Relaxed structures from a DFT study of Mn on Ir's site at the coherent twin boundary on (111) in Ir (Fm-3m)

They can include metastable forms and reference structures, such as a clean host or a free molecule. Learned potentials proposed many of the starting structures, and made any amorphous part.

A guest at one site (Ir191Mn, net moment 2.7 μB), relaxed in r2SCAN:
192
Lattice="8.1569 -4.7094 0 0 9.4187 0 0 0 35.5277" pbc="T T T"
Ir 6.798 -2.351 -0.001
Ir 0.006 0.003 0.004
Ir 2.719 0.004 0
Ir 5.432 0.003 0.004
Ir 8.154 -0.002 -0.001
Ir 1.363 2.352 0
Ir 4.075 2.352 0
Ir 6.797 2.358 -0.001
Ir 2.719 4.703 0.004
Ir 5.44 4.707 -0.001
Ir 1.363 7.063 -0.001
Ir 4.075 7.063 -0.001
Ir 5.438 -3.14 2.217
Ir 1.366 -0.773 2.216
Ir 4.072 -0.773 2.216
Ir 6.797 -0.785 2.217
Ir 0.013 1.569 2.216
Mn 2.719 1.57 2.216
Ir 5.425 1.569 2.216
Ir 1.366 3.913 2.216
Ir 4.072 3.913 2.216
Ir 6.797 3.924 2.217
Ir 0 6.279 2.217
Ir 2.719 6.279 2.217
Ir 2.719 -1.563 4.432
Ir 5.44 -1.567 4.438
Ir 1.362 0.786 4.436
Ir 4.076 0.786 4.436
Ir 6.796 0.782 4.438
Ir 0.006 3.136 4.432
Ir 2.719 3.136 4.436
Ir 5.432 3.136 4.432
Ir 8.155 3.142 4.438
Ir 1.363 5.495 4.438
Ir 4.075 5.495 4.438
Ir 6.799 5.491 4.438
Ir 4.08 -2.351 6.646
Ir 6.8 -2.358 6.646
Ir 2.719 0.002 6.647
Ir 1.362 2.353 6.647
Ir 4.076 2.353 6.647
Ir 6.795 2.352 6.646
Ir 0.004 4.708 6.646
Ir 5.434 4.708 6.646
Ir 1.358 7.068 6.646
Ir 5.442 -0.002 6.653
Ir 2.719 4.714 6.653
Ir 8.153 4.707 6.653
Ir 5.438 -3.14 8.878
Ir 1.36 -0.785 8.879
Ir 4.078 -0.785 8.879
Ir 6.794 -0.783 8.871
Ir 0 1.57 8.879
Ir 2.719 1.57 8.873
Ir 5.438 1.57 8.879
Ir 1.359 3.924 8.879
Ir 4.079 3.924 8.879
Ir 6.801 3.926 8.871
Ir 0 6.279 8.878
Ir 2.719 6.275 8.871
Ir 6.797 -2.353 11.106
Ir 0 0 11.108
Ir 2.719 0 11.107
Ir 5.438 0 11.108
Ir 8.155 0 11.106
Ir 1.359 2.355 11.107
Ir 4.079 2.355 11.107
Ir 6.798 2.356 11.106
Ir 2.719 4.709 11.108
Ir 5.439 4.709 11.106
Ir 1.36 7.063 11.106
Ir 4.078 7.063 11.106
Ir 6.797 -3.925 13.316
Ir 2.719 -1.57 13.315
Ir 5.438 -1.57 13.316
Ir 1.359 0.785 13.316
Ir 4.079 0.785 13.316
Ir 6.798 0.785 13.316
Ir 0 3.14 13.315
Ir 2.719 3.14 13.316
Ir 5.438 3.14 13.315
Ir 1.36 5.494 13.316
Ir 4.078 5.494 13.316
Ir 0 7.849 13.316
Ir 5.438 -3.14 15.54
Ir 1.36 -0.785 15.54
Ir 4.078 -0.785 15.54
Ir 6.797 -0.785 15.538
Ir 0 1.57 15.54
Ir 2.719 1.57 15.539
Ir 5.438 1.57 15.54
Ir 1.359 3.924 15.54
Ir 4.079 3.924 15.54
Ir 6.798 3.925 15.538
Ir 0 6.279 15.54
Ir 2.719 6.279 15.538
Ir 4.078 -2.355 17.76
Ir 6.798 -2.355 17.76
Ir 0 0 17.76
Ir 2.719 0 17.76
Ir 5.438 0 17.76
Ir 1.36 2.355 17.76
Ir 4.078 2.355 17.76
Ir 6.797 2.355 17.76
Ir 0 4.709 17.76
Ir 2.719 4.71 17.76
Ir 5.438 4.709 17.76
Ir 1.36 7.064 17.76
Ir 6.797 -3.925 19.981
Ir 2.719 -1.57 19.981
Ir 5.438 -1.57 19.981
Ir 1.359 0.785 19.981
Ir 4.079 0.785 19.981
Ir 6.797 0.785 19.981
Ir 0 3.14 19.981
Ir 2.719 3.14 19.981
Ir 5.438 3.14 19.981
Ir 1.36 5.494 19.981
Ir 4.078 5.494 19.981
Ir 0 7.849 19.981
Ir 5.438 -3.14 22.204
Ir 1.36 -0.785 22.204
Ir 4.078 -0.785 22.204
Ir 6.797 -0.785 22.204
Ir 0 1.57 22.204
Ir 2.719 1.57 22.204
Ir 5.438 1.57 22.204
Ir 1.359 3.924 22.204
Ir 4.079 3.924 22.204
Ir 6.797 3.925 22.204
Ir 0 6.279 22.204
Ir 2.719 6.279 22.204
Ir 4.078 -2.355 24.414
Ir 6.797 -2.355 24.414
Ir 0 0 24.414
Ir 2.719 0 24.413
Ir 5.438 0 24.414
Ir 1.359 2.355 24.413
Ir 4.078 2.355 24.413
Ir 6.798 2.355 24.414
Ir 0 4.709 24.414
Ir 2.719 4.71 24.414
Ir 5.438 4.709 24.414
Ir 1.359 7.064 24.414
Ir 6.797 -3.924 26.644
Ir 2.719 -1.569 26.644
Ir 5.438 -1.57 26.644
Ir 1.36 0.785 26.641
Ir 4.078 0.785 26.641
Ir 6.797 0.785 26.644
Ir 0.001 3.139 26.644
Ir 2.719 3.139 26.641
Ir 5.437 3.139 26.644
Ir 1.359 5.494 26.644
Ir 4.079 5.494 26.644
Ir 0 7.849 26.644
Ir 4.078 -2.355 28.873
Ir 6.797 -2.354 28.873
Ir 2.719 0.001 28.873
Ir 5.439 -0.001 28.874
Ir 1.36 2.354 28.873
Ir 4.078 2.354 28.873
Ir 6.798 2.355 28.873
Ir 0 4.709 28.873
Ir 2.719 4.711 28.874
Ir 5.438 4.709 28.873
Ir 8.156 4.709 28.874
Ir 1.36 7.064 28.873
Ir 5.438 -3.14 31.082
Ir 1.359 -0.785 31.079
Ir 4.079 -0.785 31.079
Ir 6.8 -0.786 31.088
Ir 0 1.569 31.079
Ir 2.719 1.57 31.085
Ir 5.438 1.569 31.079
Ir 1.36 3.925 31.079
Ir 4.078 3.925 31.079
Ir 6.795 3.923 31.088
Ir 0 6.279 31.082
Ir 2.719 6.282 31.088
Ir 6.8 -3.921 33.307
Ir 5.434 -1.569 33.307
Ir 8.154 -1.568 33.299
Ir 1.361 0.786 33.306
Ir 4.077 0.786 33.306
Ir 6.795 0.788 33.307
Ir 2.719 3.138 33.306
Ir 5.441 3.141 33.299
Ir 1.358 5.49 33.307
Ir 4.08 5.49 33.307
Ir 0.004 7.85 33.307
Ir 2.719 7.846 33.299

A guest at one site (Ir191Mn, net moment 2.8 μB), relaxed in r2SCAN:
192
Lattice="8.1569 -4.7094 0 0 9.4187 0 0 0 35.5277" pbc="T T T"
Ir 4.078 -2.355 -0.002
Ir 6.797 -2.354 -0.002
Ir 2.719 0.001 -0.001
Ir 5.439 -0.001 0
Ir 1.36 2.354 -0.001
Ir 4.078 2.354 -0.001
Ir 6.798 2.355 -0.002
Ir 0 4.709 -0.002
Ir 2.719 4.711 0
Ir 5.438 4.709 -0.002
Ir 8.156 4.709 0
Ir 1.36 7.064 -0.002
Ir 5.438 -3.14 2.218
Ir 1.359 -0.784 2.217
Ir 4.079 -0.784 2.217
Ir 6.8 -0.786 2.225
Ir 0.001 1.569 2.217
Ir 2.719 1.57 2.224
Ir 5.437 1.569 2.217
Ir 1.36 3.924 2.217
Ir 4.078 3.924 2.217
Ir 6.795 3.923 2.225
Ir 0 6.279 2.218
Ir 2.719 6.282 2.225
Ir 6.8 -3.921 4.445
Ir 5.434 -1.569 4.445
Ir 8.151 -1.566 4.433
Ir 1.361 0.786 4.446
Ir 4.077 0.786 4.446
Ir 6.795 0.788 4.445
Ir 2.719 3.138 4.446
Ir 5.444 3.143 4.433
Ir 1.358 5.491 4.445
Ir 4.08 5.491 4.445
Ir 0.004 7.849 4.445
Ir 2.719 7.842 4.433
Ir 4.075 -2.354 6.653
Ir 6.8 -2.353 6.653
Ir 0.008 0.005 6.657
Ir 2.719 0.005 6.662
Ir 5.43 0.005 6.657
Ir 1.364 2.352 6.662
Ir 4.074 2.352 6.662
Ir 6.795 2.357 6.653
Ir -0.001 4.706 6.653
Ir 2.719 4.7 6.657
Ir 5.439 4.706 6.653
Ir 1.363 7.065 6.653
Ir 5.438 -3.14 8.878
Ir 1.358 -0.778 8.878
Ir 4.079 -0.778 8.878
Ir 6.796 -0.784 8.878
Ir 0.005 1.565 8.878
Mn 2.719 1.57 8.878
Ir 5.433 1.565 8.878
Ir 1.366 3.922 8.878
Ir 4.072 3.922 8.878
Ir 6.799 3.925 8.878
Ir 0 6.279 8.878
Ir 2.719 6.277 8.878
Ir 4.075 -2.354 11.104
Ir 6.8 -2.353 11.104
Ir 0.008 0.005 11.1
Ir 2.719 0.005 11.095
Ir 5.43 0.005 11.1
Ir 1.364 2.352 11.095
Ir 4.074 2.352 11.095
Ir 6.795 2.357 11.104
Ir -0.001 4.706 11.104
Ir 2.719 4.7 11.1
Ir 5.439 4.706 11.104
Ir 1.363 7.065 11.104
Ir 6.8 -3.921 13.312
Ir 5.434 -1.569 13.312
Ir 8.151 -1.566 13.324
Ir 1.361 0.786 13.311
Ir 4.077 0.786 13.311
Ir 6.795 0.788 13.312
Ir 2.719 3.138 13.311
Ir 5.444 3.143 13.324
Ir 1.358 5.491 13.312
Ir 4.08 5.491 13.312
Ir 0.004 7.849 13.312
Ir 2.719 7.842 13.324
Ir 5.438 -3.14 15.539
Ir 1.359 -0.784 15.54
Ir 4.079 -0.784 15.54
Ir 6.8 -0.786 15.532
Ir 0.001 1.569 15.54
Ir 2.719 1.57 15.533
Ir 5.437 1.569 15.54
Ir 1.36 3.924 15.54
Ir 4.078 3.924 15.54
Ir 6.795 3.923 15.532
Ir 0 6.279 15.539
Ir 2.719 6.282 15.532
Ir 4.078 -2.355 17.759
Ir 6.797 -2.354 17.759
Ir 2.719 0.001 17.758
Ir 5.439 -0.001 17.757
Ir 1.36 2.354 17.758
Ir 4.078 2.354 17.758
Ir 6.798 2.355 17.759
Ir 0 4.709 17.759
Ir 2.719 4.711 17.757
Ir 5.438 4.709 17.759
Ir 8.156 4.709 17.757
Ir 1.36 7.064 17.759
Ir 6.797 -3.924 19.978
Ir 2.719 -1.569 19.979
Ir 5.438 -1.57 19.978
Ir 1.36 0.785 19.98
Ir 4.077 0.785 19.98
Ir 6.798 0.785 19.978
Ir 0 3.139 19.979
Ir 2.719 3.138 19.98
Ir 5.438 3.139 19.979
Ir 1.359 5.494 19.978
Ir 4.079 5.494 19.978
Ir 0 7.849 19.978
Ir 5.438 -3.14 22.203
Ir 1.359 -0.785 22.203
Ir 4.078 -0.785 22.203
Ir 6.797 -0.785 22.201
Ir 0 1.57 22.203
Ir 2.719 1.57 22.204
Ir 5.438 1.57 22.203
Ir 1.359 3.925 22.203
Ir 4.079 3.925 22.203
Ir 6.798 3.925 22.201
Ir 0 6.279 22.203
Ir 2.719 6.279 22.201
Ir 4.078 -2.355 24.412
Ir 6.797 -2.355 24.412
Ir -0.001 0 24.412
Ir 2.719 0 24.412
Ir 5.439 0 24.412
Ir 1.36 2.355 24.412
Ir 4.078 2.355 24.412
Ir 6.797 2.355 24.412
Ir 0 4.709 24.412
Ir 2.719 4.71 24.412
Ir 5.438 4.709 24.412
Ir 1.36 7.064 24.412
Ir 6.797 -3.924 26.642
Ir 2.719 -1.57 26.642
Ir 5.438 -1.57 26.642
Ir 1.36 0.785 26.642
Ir 4.078 0.785 26.642
Ir 6.798 0.785 26.642
Ir 0 3.14 26.642
Ir 2.719 3.139 26.642
Ir 5.438 3.14 26.642
Ir 1.359 5.494 26.642
Ir 4.079 5.494 26.642
Ir 0 7.849 26.642
Ir 4.078 -2.355 28.872
Ir 6.797 -2.355 28.872
Ir -0.001 0 28.872
Ir 2.719 0 28.873
Ir 5.439 0 28.872
Ir 1.36 2.355 28.873
Ir 4.078 2.355 28.873
Ir 6.797 2.355 28.872
Ir 0 4.709 28.872
Ir 2.719 4.71 28.872
Ir 5.438 4.709 28.872
Ir 1.36 7.064 28.872
Ir 5.438 -3.14 31.081
Ir 1.359 -0.785 31.081
Ir 4.078 -0.785 31.081
Ir 6.797 -0.785 31.083
Ir 0 1.57 31.081
Ir 2.719 1.57 31.081
Ir 5.438 1.57 31.081
Ir 1.359 3.925 31.081
Ir 4.079 3.925 31.081
Ir 6.798 3.925 31.083
Ir 0 6.279 31.081
Ir 2.719 6.279 31.083
Ir 6.797 -3.924 33.306
Ir 2.719 -1.569 33.306
Ir 5.438 -1.57 33.306
Ir 1.36 0.785 33.304
Ir 4.077 0.785 33.304
Ir 6.798 0.785 33.306
Ir 0 3.139 33.306
Ir 2.719 3.138 33.304
Ir 5.438 3.139 33.306
Ir 1.359 5.494 33.306
Ir 4.079 5.494 33.306
Ir 0 7.849 33.306

A guest at one site (Ir191Mn, net moment 2.9 μB), relaxed in r2SCAN:
192
Lattice="8.1569 -4.7094 0 0 9.4187 0 0 0 35.5277" pbc="T T T"
Ir 4.081 -2.356 0.005
Ir 0 0 0.001
Ir 5.438 0 -0.002
Ir 4.076 2.353 0.005
Ir 0 4.712 0.005
Ir 2.719 4.709 -0.002
Ir 5.436 -3.138 2.213
Ir 1.358 -0.784 2.219
Ir 4.076 -0.782 2.22
Ir 6.796 -0.789 2.22
Ir 0 1.568 2.219
Ir 2.721 1.571 2.213
Ir 5.442 1.571 2.22
Ir 1.36 3.921 2.22
Ir 4.081 3.927 2.22
Ir 6.799 3.925 2.219
Ir 0 6.276 2.213
Ir 2.715 6.28 2.22
Ir 6.8 -3.926 4.442
Ir 2.713 -1.566 4.449
Ir 5.436 -1.571 4.444
Ir 1.357 0.784 4.442
Ir 4.078 0.788 4.444
Ir 6.8 0.784 4.444
Ir 0 3.133 4.449
Ir 2.721 3.138 4.444
Ir 5.444 3.143 4.449
Ir 1.357 5.493 4.444
Ir 4.079 5.497 4.444
Ir 0 7.852 4.442
Ir 5.438 0 6.649
Ir 2.719 4.709 6.649
Ir 4.079 -2.355 6.651
Ir 6.805 -2.369 6.65
Mn 0 0 6.661
Ir 2.703 0 6.65
Ir 1.352 2.341 6.65
Ir 4.078 2.355 6.651
Ir 6.806 2.368 6.65
Ir 0 4.71 6.651
Ir 5.454 4.71 6.65
Ir 1.351 7.078 6.65
Ir 5.443 -3.142 8.872
Ir 1.36 -0.785 8.873
Ir 4.078 -0.786 8.876
Ir 6.799 -0.785 8.876
Ir 0 1.57 8.873
Ir 2.714 1.567 8.872
Ir 5.437 1.571 8.876
Ir 1.358 3.925 8.876
Ir 4.079 3.923 8.876
Ir 6.797 3.924 8.873
Ir 0 6.285 8.872
Ir 2.72 6.28 8.876
Ir 4.078 -2.355 11.107
Ir 6.795 -2.355 11.106
Ir 0 0 11.088
Ir 2.72 0.002 11.106
Ir 5.438 0 11.106
Ir 1.361 2.354 11.106
Ir 4.078 2.355 11.107
Ir 6.799 2.353 11.106
Ir 0 4.709 11.107
Ir 2.719 4.709 11.106
Ir 5.437 4.711 11.106
Ir 1.358 7.063 11.106
Ir 6.799 -3.925 13.314
Ir 2.718 -1.569 13.316
Ir 5.438 -1.57 13.314
Ir 1.358 0.784 13.314
Ir 4.078 0.785 13.314
Ir 6.798 0.785 13.314
Ir 0 3.139 13.316
Ir 2.719 3.139 13.314
Ir 5.439 3.14 13.316
Ir 1.359 5.495 13.314
Ir 4.079 5.494 13.314
Ir 0 7.85 13.314
Ir 5.438 -3.14 15.538
Ir 1.359 -0.785 15.538
Ir 4.079 -0.785 15.538
Ir 6.797 -0.785 15.538
Ir 0 1.57 15.538
Ir 2.719 1.57 15.538
Ir 5.438 1.569 15.538
Ir 1.36 3.925 15.538
Ir 4.078 3.925 15.538
Ir 6.798 3.925 15.538
Ir 0 6.279 15.538
Ir 2.719 6.279 15.538
Ir 4.079 -2.355 17.758
Ir 6.798 -2.355 17.759
Ir 0 0 17.76
Ir 2.719 0 17.759
Ir 5.438 0 17.758
Ir 1.359 2.355 17.759
Ir 4.078 2.354 17.758
Ir 6.797 2.355 17.759
Ir 0 4.71 17.758
Ir 2.719 4.709 17.758
Ir 5.438 4.709 17.759
Ir 1.359 7.064 17.759
Ir 6.797 -3.924 19.98
Ir 2.719 -1.57 19.979
Ir 5.438 -1.57 19.979
Ir 1.36 0.785 19.98
Ir 4.079 0.785 19.979
Ir 6.797 0.785 19.979
Ir 0 3.14 19.979
Ir 2.719 3.14 19.979
Ir 5.438 3.14 19.979
Ir 1.36 5.494 19.979
Ir 4.078 5.494 19.979
Ir 0 7.849 19.98
Ir 5.438 -3.14 22.203
Ir 1.359 -0.785 22.204
Ir 4.079 -0.785 22.203
Ir 6.797 -0.785 22.203
Ir 0 1.57 22.204
Ir 2.719 1.57 22.203
Ir 5.438 1.57 22.203
Ir 1.359 3.925 22.203
Ir 4.078 3.924 22.203
Ir 6.797 3.924 22.204
Ir 0 6.279 22.203
Ir 2.719 6.279 22.203
Ir 4.078 -2.355 24.413
Ir 6.797 -2.355 24.413
Ir 0 0 24.412
Ir 2.719 0 24.413
Ir 5.438 0 24.413
Ir 1.36 2.355 24.413
Ir 4.078 2.355 24.413
Ir 6.797 2.355 24.413
Ir 0 4.709 24.413
Ir 2.719 4.709 24.413
Ir 5.438 4.709 24.413
Ir 1.36 7.064 24.413
Ir 6.798 -3.925 26.643
Ir 2.719 -1.57 26.642
Ir 5.438 -1.57 26.643
Ir 1.359 0.785 26.643
Ir 4.078 0.785 26.643
Ir 6.797 0.785 26.643
Ir 0 3.14 26.642
Ir 2.719 3.14 26.643
Ir 5.438 3.14 26.642
Ir 1.36 5.494 26.643
Ir 4.079 5.494 26.643
Ir 0 7.849 26.643
Ir 4.078 -2.354 28.874
Ir 6.797 -2.354 28.872
Ir 0 0 28.873
Ir 2.719 0 28.872
Ir 5.438 0 28.872
Ir 1.36 2.355 28.872
Ir 4.079 2.355 28.874
Ir 6.797 2.354 28.872
Ir 0 4.709 28.874
Ir 2.719 4.709 28.872
Ir 5.437 4.709 28.872
Ir 1.36 7.064 28.872
Ir 5.438 -3.14 31.082
Ir 1.359 -0.784 31.08
Ir 4.078 -0.785 31.083
Ir 6.797 -0.785 31.083
Ir 0 1.569 31.08
Ir 2.719 1.57 31.082
Ir 5.438 1.57 31.083
Ir 1.36 3.924 31.083
Ir 4.078 3.925 31.083
Ir 6.798 3.925 31.08
Ir 0 6.279 31.082
Ir 2.719 6.279 31.083
Ir 6.798 -3.925 33.306
Ir 2.719 -1.57 33.306
Ir 5.437 -1.57 33.306
Ir 1.359 0.785 33.306
Ir 4.079 0.785 33.306
Ir 6.798 0.785 33.306
Ir 0 3.14 33.306
Ir 2.719 3.139 33.306
Ir 5.438 3.139 33.306
Ir 1.359 5.494 33.306
Ir 4.078 5.495 33.306
Ir 0 7.849 33.306
Ir 6.798 -2.354 35.523
Ir 2.72 -0.001 35.523
Ir 1.359 2.356 35.523
Ir 6.796 2.355 35.523
Ir 5.437 4.709 35.523
Ir 1.361 7.064 35.523

A guest at one site (Ir191Mn, net moment 2.6 μB), relaxed in r2SCAN:
192
Lattice="8.1569 -4.7094 0 0 9.4187 0 0 0 35.5277" pbc="T T T"
Ir 0.002 0.001 -0.001
Ir 2.717 0.001 -0.001
Ir 5.435 0.003 0
Ir 8.156 -0.004 0
Ir 1.359 2.353 -0.001
Ir 6.801 2.355 0
Ir 2.72 4.706 0
Ir 5.44 4.712 0
Ir 4.075 7.065 0
Ir 5.439 -3.136 2.22
Ir 1.359 -0.781 2.221
Ir 4.073 -0.782 2.224
Ir 6.795 -0.787 2.22
Ir 0.004 1.568 2.221
Ir 2.715 1.568 2.221
Ir 5.437 1.573 2.22
Ir 1.359 3.918 2.224
Ir 4.081 3.922 2.22
Ir 6.803 3.928 2.224
Ir 0.003 6.278 2.22
Ir 2.716 6.278 2.22
Ir 6.811 -3.924 4.44
Ir 2.712 -1.559 4.44
Ir 5.437 -1.569 4.44
Mn 1.359 0.785 4.436
Ir 4.065 0.785 4.44
Ir 6.797 0.785 4.441
Ir 0.006 3.128 4.44
Ir 2.713 3.128 4.44
Ir 5.438 3.14 4.44
Ir 1.359 5.494 4.44
Ir 4.078 5.494 4.441
Ir 0.007 7.86 4.44
Ir 4.08 -2.352 6.646
Ir 6.803 -2.358 6.641
Ir 0.008 0.004 6.643
Ir 2.711 0.004 6.643
Ir 5.437 -0.003 6.646
Ir 1.359 2.346 6.643
Ir 4.073 2.352 6.641
Ir 6.795 2.357 6.646
Ir 0.003 4.71 6.646
Ir 2.716 4.71 6.646
Ir 5.439 4.706 6.646
Ir 1.359 7.07 6.641
Ir 8.156 -3.139 8.878
Ir 4.078 -0.784 8.884
Ir 6.8 -0.785 8.875
Ir 2.72 1.57 8.878
Ir 5.436 1.568 8.875
Ir 8.156 1.572 8.875
Ir 1.359 3.924 8.884
Ir 4.076 3.924 8.875
Ir 6.798 3.925 8.884
Ir 2.72 6.282 8.875
Ir 5.44 6.277 8.875
Ir 1.359 8.633 8.878
Ir 4.08 -2.354 11.106
Ir 6.797 -2.355 11.106
Ir 0 0 11.107
Ir 2.719 0 11.107
Ir 5.438 -0.002 11.106
Ir 1.359 2.355 11.107
Ir 4.078 2.355 11.106
Ir 6.796 2.355 11.106
Ir 0.001 4.71 11.106
Ir 2.718 4.71 11.106
Ir 5.438 4.708 11.106
Ir 1.359 7.064 11.106
Ir 6.797 -3.924 13.316
Ir 2.719 -1.57 13.316
Ir 5.438 -1.57 13.315
Ir 1.359 0.785 13.316
Ir 4.078 0.785 13.316
Ir 6.797 0.785 13.314
Ir 0 3.139 13.316
Ir 2.719 3.139 13.316
Ir 5.438 3.14 13.315
Ir 1.359 5.494 13.315
Ir 4.078 5.494 13.314
Ir 0 7.849 13.316
Ir 5.438 -3.139 15.539
Ir 1.359 -0.785 15.539
Ir 4.079 -0.785 15.539
Ir 6.797 -0.785 15.539
Ir 0 1.57 15.539
Ir 2.719 1.57 15.539
Ir 5.437 1.57 15.539
Ir 1.359 3.925 15.539
Ir 4.078 3.924 15.539
Ir 6.797 3.924 15.539
Ir 0 6.279 15.539
Ir 2.719 6.279 15.539
Ir 4.078 -2.355 17.76
Ir 6.797 -2.355 17.76
Ir 0 0 17.76
Ir 2.719 0 17.76
Ir 5.438 0 17.76
Ir 1.359 2.355 17.76
Ir 4.078 2.355 17.76
Ir 6.797 2.355 17.76
Ir 0 4.709 17.76
Ir 2.719 4.709 17.76
Ir 5.438 4.709 17.76
Ir 1.359 7.064 17.76
Ir 6.797 -3.924 19.98
Ir 2.719 -1.57 19.98
Ir 5.438 -1.57 19.98
Ir 1.359 0.785 19.981
Ir 4.078 0.785 19.98
Ir 6.797 0.785 19.98
Ir 0 3.14 19.98
Ir 2.719 3.14 19.98
Ir 5.438 3.14 19.98
Ir 1.359 5.494 19.98
Ir 4.078 5.494 19.98
Ir 0 7.849 19.98
Ir 5.438 -3.14 22.204
Ir 1.359 -0.785 22.204
Ir 4.079 -0.785 22.204
Ir 6.797 -0.785 22.204
Ir 0 1.57 22.204
Ir 2.719 1.57 22.204
Ir 5.438 1.57 22.204
Ir 1.359 3.925 22.204
Ir 4.078 3.924 22.204
Ir 6.797 3.924 22.204
Ir 0 6.279 22.204
Ir 2.719 6.279 22.204
Ir 4.078 -2.355 24.413
Ir 6.797 -2.355 24.413
Ir 0 0 24.413
Ir 2.719 0 24.413
Ir 5.438 0 24.413
Ir 1.359 2.355 24.413
Ir 4.079 2.355 24.413
Ir 6.797 2.355 24.413
Ir 0 4.709 24.413
Ir 2.719 4.709 24.413
Ir 5.438 4.709 24.413
Ir 1.359 7.064 24.413
Ir 6.797 -3.924 26.642
Ir 2.719 -1.57 26.642
Ir 5.438 -1.57 26.644
Ir 1.359 0.785 26.643
Ir 4.078 0.785 26.642
Ir 6.797 0.785 26.643
Ir 0 3.14 26.642
Ir 2.719 3.14 26.642
Ir 5.438 3.14 26.644
Ir 1.359 5.494 26.644
Ir 4.078 5.494 26.643
Ir 0 7.849 26.642
Ir 4.079 -2.355 28.874
Ir 6.798 -2.355 28.873
Ir 0.001 0 28.871
Ir 2.718 0 28.871
Ir 5.438 0 28.874
Ir 1.359 2.354 28.871
Ir 4.078 2.355 28.873
Ir 6.797 2.355 28.874
Ir 0 4.71 28.874
Ir 2.719 4.71 28.874
Ir 5.438 4.709 28.874
Ir 1.359 7.064 28.873
Ir 5.438 -3.139 31.082
Ir 1.359 -0.785 31.082
Ir 4.079 -0.785 31.083
Ir 6.797 -0.785 31.082
Ir 0 1.57 31.082
Ir 2.719 1.57 31.082
Ir 5.438 1.57 31.082
Ir 1.359 3.925 31.083
Ir 4.079 3.924 31.082
Ir 6.797 3.924 31.083
Ir 0 6.279 31.082
Ir 2.719 6.279 31.082
Ir 6.797 -3.925 33.303
Ir 2.719 -1.57 33.303
Ir 5.44 -1.571 33.311
Ir 1.359 0.785 33.308
Ir 4.079 0.784 33.303
Ir 6.797 0.785 33.305
Ir 0 3.14 33.303
Ir 2.719 3.14 33.303
Ir 5.436 3.138 33.311
Ir 1.359 5.497 33.311
Ir 4.078 5.494 33.305
Ir -0.001 7.849 33.303
Ir 6.795 -2.353 35.52
Ir 4.081 2.356 35.52
Ir 1.359 7.061 35.52
